Relaxed surfaces of CaPdSn2 (Cmcm)

Miller indices refer to the conventional cell with roughly a = 4.5 Å, b = 11.2 Å, c = 7.5 Å. A slab's termination, or an adsorbate's site, needn't be the most stable one. Unless it was free, the lattice is the bulk crystal's, which may come from another functional.

A (010) slab (6 Ca, 6 Pd and 12 Sn atoms), relaxed in r2SCAN:
24
Lattice="4.4408 0 0 0 7.4393 0 0 0 30.3461" pbc="T T F"
Ca 0 5.579 7.756
Sn 2.22 0.366 8.329
Sn 2.22 3.353 8.329
Pd 0 1.86 9.092
Pd 2.22 5.579 10.168
Sn 0 4.048 10.757
Sn 0 7.111 10.757
Ca 2.22 1.86 11.567
Ca 2.22 5.579 13.149
Sn 0 0.347 13.953
Sn 0 3.372 13.953
Pd 2.22 1.86 14.648
Pd 0 5.579 15.698
Sn 2.22 4.067 16.393
Sn 2.22 7.092 16.393
Ca 0 1.86 17.197
Ca 0 5.579 18.779
Sn 2.22 0.328 19.589
Sn 2.22 3.391 19.589
Pd 0 1.86 20.178
Pd 2.22 5.579 21.254
Sn 0 4.086 22.017
Sn 0 7.073 22.017
Ca 2.22 1.86 22.59

A (021) slab (6 Ca, 6 Pd and 12 Sn atoms), relaxed in r2SCAN:
24
Lattice="4.4408 0 0 2.2204 9.3288 0 0 0 27.4858" pbc="T T F"
Ca 4.446 2.024 7.753
Sn 4.445 9.076 8.185
Sn 2.223 4.717 8.411
Pd 2.225 7.567 8.748
Sn 4.446 6.537 9.878
Pd 4.447 3.797 10.067
Sn 2.226 2.177 10.305
Ca 2.222 9.25 11.063
Ca 2.222 5.3 11.959
Sn 4.439 3.021 12.721
Sn 4.441 7.88 12.945
Pd 2.219 1.376 13.012
Sn 4.44 0.633 14.54
Pd 2.222 7.136 14.473
Sn 4.442 5.491 14.765
Ca 2.218 3.212 15.527
Ca 4.439 8.591 16.423
Sn 2.215 6.335 17.18
Pd 4.435 4.715 17.419
Sn 4.436 1.975 17.608
Pd 2.216 0.946 18.738
Sn 2.217 3.796 19.074
Sn 2.217 8.765 19.301
Ca 4.435 6.488 19.733

A (130) slab (8 Ca, 8 Pd and 16 Sn atoms), relaxed in r2SCAN:
32
Lattice="7.4393 0 0 0 8.7209 0 0 0 25.86" pbc="T T F"
Ca 5.579 3.704 8.14
Pd 5.579 7.175 8.126
Sn 4.038 0.631 8.389
Sn 7.121 0.631 8.389
Sn 0.41 5.967 8.795
Sn 3.31 5.967 8.795
Ca 1.86 2.85 9.184
Pd 1.86 8.155 9.755
Pd 5.579 1.958 10.478
Ca 5.579 7.307 10.991
Sn 4.045 4.122 11.267
Sn 7.114 4.122 11.267
Sn 0.357 0.821 11.625
Sn 3.362 0.821 11.625
Ca 1.86 6.306 12.132
Pd 1.86 2.997 12.529
Pd 5.579 5.242 13.331
Ca 5.579 1.933 13.728
Sn 4.077 7.418 14.235
Sn 7.082 7.418 14.235
Sn 0.326 4.117 14.593
Sn 3.394 4.117 14.593
Ca 1.86 0.932 14.869
Pd 1.86 6.28 15.382
Pd 5.579 0.084 16.105
Ca 5.579 5.389 16.676
Sn 4.129 2.272 17.065
Sn 7.03 2.272 17.065
Sn 0.318 7.608 17.471
Sn 3.402 7.608 17.471
Pd 1.86 1.063 17.734
Ca 1.86 4.535 17.72

A (170) slab (14 Ca, 14 Pd and 28 Sn atoms), relaxed in r2SCAN:
56
Lattice="7.4393 0 0 0 16.5305 0 0 0 25.8436" pbc="T T F"
Sn 4.029 1.429 7.838
Sn 7.13 1.429 7.838
Ca 1.86 3.74 7.831
Pd 5.579 15.823 8.23
Sn 4.093 5.695 9.049
Sn 7.066 5.695 9.049
Ca 1.86 7.989 9.178
Pd 5.579 3.371 9.256
Ca 5.579 12.752 9.291
Sn 0.428 15.004 9.269
Sn 3.292 15.004 9.269
Pd 1.86 0.822 9.553
Sn 4.098 9.966 10.423
Sn 7.061 9.966 10.423
Pd 5.579 7.604 10.487
Ca 1.86 12.259 10.642
Sn 0.344 2.814 10.728
Sn 3.375 2.814 10.728
Pd 1.86 5.111 10.811
Ca 5.579 0.441 10.88
Sn 0.339 7.015 12.047
Sn 3.381 7.015 12.047
Pd 1.86 9.333 12.116
Pd 5.579 11.799 12.103
Ca 5.579 4.671 12.175
Sn 4.054 14.103 12.237
Sn 7.105 14.103 12.237
Ca 1.86 16.402 12.354
Ca 5.579 8.822 13.49
Sn 0.335 11.12 13.606
Sn 3.385 11.12 13.606
Ca 1.86 4.022 13.669
Pd 1.86 13.424 13.741
Pd 5.579 15.891 13.728
Sn 4.059 1.677 13.797
Sn 7.1 1.677 13.797
Pd 5.579 3.582 15.032
Ca 1.86 8.252 14.964
Sn 4.064 5.879 15.115
Sn 7.095 5.879 15.115
Ca 5.579 12.964 15.201
Pd 1.86 1.089 15.357
Sn 0.378 15.258 15.42
Sn 3.341 15.258 15.42
Pd 5.579 7.871 16.291
Pd 1.86 5.322 16.588
Sn 4.147 10.219 16.575
Sn 7.012 10.219 16.575
Ca 1.86 12.471 16.553
Ca 5.579 0.704 16.665
Sn 0.374 2.998 16.795
Sn 3.346 2.998 16.795
Pd 1.86 9.401 17.614
Ca 5.579 4.953 18.013
Sn 0.309 7.264 18.006
Sn 3.411 7.264 18.006
